Relaxed structures from a DFT study of these cases:
- W in place of one Al atom in the top plane of the Al-terminated γ-TiAl(110) surface; indices of the four-atom cell
- W in place of one Al atom 2.7 Å below the Al-terminated γ-TiAl(110) surface; indices of the four-atom cell
- W in place of one Al atom 5.5 Å below the Al-terminated γ-TiAl(110) surface; indices of the four-atom cell

They can include metastable forms, forms that only their symmetry keeps from distorting, and reference structures, such as a clean host or a free molecule. Many lattices were held, and may come from another functional. Learned potentials proposed many of the starting structures, and made any amorphous part.

A slab (29 Al, 24 Ti and 1 W atoms), relaxed in rev-vdW-DF2 with the first 18 atoms held:
54
Lattice="8.5959 0 0 -2.7507 7.9604 0 0 0 24.7" pbc="T T F"
Al 4.298 0 5.5
Al -0.459 1.327 5.5
Al 3.381 2.654 5.5
Al -1.375 3.98 5.5
Al 2.464 5.307 5.5
Al -2.292 6.634 5.5
Ti 1.92 0.663 6.904
Ti 5.759 1.99 6.904
Ti 1.003 3.317 6.904
Ti 4.842 4.644 6.904
Ti 0.086 5.97 6.904
Ti 3.925 7.297 6.904
Al 4.298 0 8.307
Al -0.459 1.327 8.307
Al 3.381 2.654 8.307
Al -1.375 3.98 8.307
Al 2.464 5.307 8.307
Al -2.292 6.634 8.307
Ti 1.916 0.663 9.729
Ti 5.763 1.99 9.729
Ti 1 3.315 9.727
Ti 4.851 4.646 9.732
Ti 0.077 5.968 9.732
Ti 3.928 7.299 9.727
Al 4.296 0 11.116
Al -0.459 1.327 11.118
Al 3.383 2.654 11.116
Al -1.372 3.983 11.126
Al 2.464 5.307 11.115
Al 6.3 6.631 11.126
Ti 1.89 0.654 12.503
Ti 5.788 2 12.503
Ti 1.008 3.318 12.505
Ti 4.842 4.644 12.524
Ti 0.085 5.971 12.524
Ti 3.919 7.296 12.506
Al 4.292 0.025 13.897
Al -0.459 1.327 13.949
Al 3.386 2.63 13.896
Al 2.463 5.308 13.912
Al 7.216 3.99 13.963
Al -2.289 6.626 13.963
Ti 1.944 0.663 15.332
Ti 5.733 1.992 15.332
Ti 1.09 3.387 15.395
Ti 4.69 4.637 15.415
Ti 0.236 5.978 15.415
Ti 3.835 7.229 15.396
W 2.463 5.308 16.577
Al 4.305 0.02 16.7
Al -0.459 1.328 16.657
Al 3.37 2.635 16.699
Al -1.369 3.995 16.671
Al 6.294 6.62 16.671

A slab (29 Al, 24 Ti and 1 W atoms), relaxed in rev-vdW-DF2 with the first 18 atoms held:
54
Lattice="8.5959 0 0 -2.7507 7.9604 0 0 0 24.7" pbc="T T F"
Al 4.298 0 5.5
Al -0.459 1.327 5.5
Al 3.381 2.654 5.5
Al -1.375 3.98 5.5
Al 2.464 5.307 5.5
Al -2.292 6.634 5.5
Ti 1.92 0.663 6.904
Ti 5.759 1.99 6.904
Ti 1.003 3.317 6.904
Ti 4.842 4.644 6.904
Ti 0.086 5.97 6.904
Ti 3.925 7.297 6.904
Al 4.298 0 8.307
Al -0.459 1.327 8.307
Al 3.381 2.654 8.307
Al -1.375 3.98 8.307
Al 2.464 5.307 8.307
Al -2.292 6.634 8.307
Ti 1.92 0.661 9.722
Ti 5.766 1.992 9.732
Ti 0.996 3.316 9.732
Ti 4.842 4.647 9.722
Ti 0.073 5.967 9.731
Ti 3.938 7.302 9.732
Al -0.459 1.335 11.142
Al 3.381 2.655 11.115
Al 7.221 3.976 11.142
Al 2.459 5.325 11.102
Al -2.293 6.636 11.135
Al 1.551 7.946 11.103
Ti 1.98 0.697 12.517
Ti 5.671 1.973 12.531
Ti 1.09 3.34 12.532
Ti 4.78 4.616 12.516
Ti 0.103 5.975 12.518
Ti 3.907 7.299 12.518
Al -0.455 1.341 13.935
W 3.38 2.658 13.915
Al 7.215 3.975 13.936
Al -2.293 6.638 13.936
Al 4.289 0.006 13.951
Al 2.472 5.309 13.95
Ti 1.973 0.699 15.346
Ti 5.684 1.975 15.35
Ti 4.789 4.618 15.345
Ti 1.075 3.341 15.352
Ti 0.09 5.971 15.385
Ti 3.919 7.306 15.383
Al 4.29 0.002 16.723
Al -0.448 1.349 16.652
Al 3.381 2.659 16.729
Al 7.207 3.965 16.654
Al 2.472 5.315 16.723
Al -2.294 6.639 16.66

A slab (29 Al, 24 Ti and 1 W atoms), relaxed in rev-vdW-DF2 with the first 18 atoms held:
54
Lattice="8.5959 0 0 -2.7507 7.9604 0 0 0 24.7" pbc="T T F"
Al 4.298 0 5.5
Al -0.459 1.327 5.5
Al 3.381 2.654 5.5
Al -1.375 3.98 5.5
Al 2.464 5.307 5.5
Al -2.292 6.634 5.5
Ti 1.92 0.663 6.904
Ti 5.759 1.99 6.904
Ti 1.003 3.317 6.904
Ti 4.842 4.644 6.904
Ti 0.086 5.97 6.904
Ti 3.925 7.297 6.904
Al 4.298 0 8.307
Al -0.459 1.327 8.307
Al 3.381 2.654 8.307
Al -1.375 3.98 8.307
Al 2.464 5.307 8.307
Al -2.292 6.634 8.307
Ti 1.967 0.693 9.744
Ti 5.683 1.975 9.748
Ti 1.078 3.334 9.748
Ti 4.792 4.616 9.745
Ti 0.096 5.972 9.732
Ti 3.913 7.298 9.732
Al 4.289 0.001 11.129
Al -0.462 1.342 11.124
W 3.379 2.657 11.126
Al 7.219 3.972 11.124
Al 2.467 5.313 11.129
Al 6.301 6.638 11.126
Ti 1.969 0.697 12.512
Ti 5.677 1.977 12.503
Ti 1.077 3.342 12.504
Ti 4.785 4.621 12.513
Ti 0.094 5.977 12.524
Ti 3.91 7.302 12.524
Al -0.462 1.339 13.922
Al 3.376 2.66 13.939
Al 7.213 3.982 13.922
Al 6.299 6.64 13.932
Al 2.456 5.328 13.963
Al 1.547 7.952 13.962
Ti 1.917 0.668 15.38
Ti 5.762 1.999 15.367
Ti 0.989 3.325 15.367
Ti 4.833 4.656 15.381
Ti 0.065 5.975 15.375
Ti 3.936 7.31 15.375
Al 4.297 0.006 16.688
Al -0.462 1.337 16.676
Al 3.374 2.663 16.671
Al 7.212 3.989 16.676
Al 2.452 5.32 16.689
Al 6.298 6.643 16.682
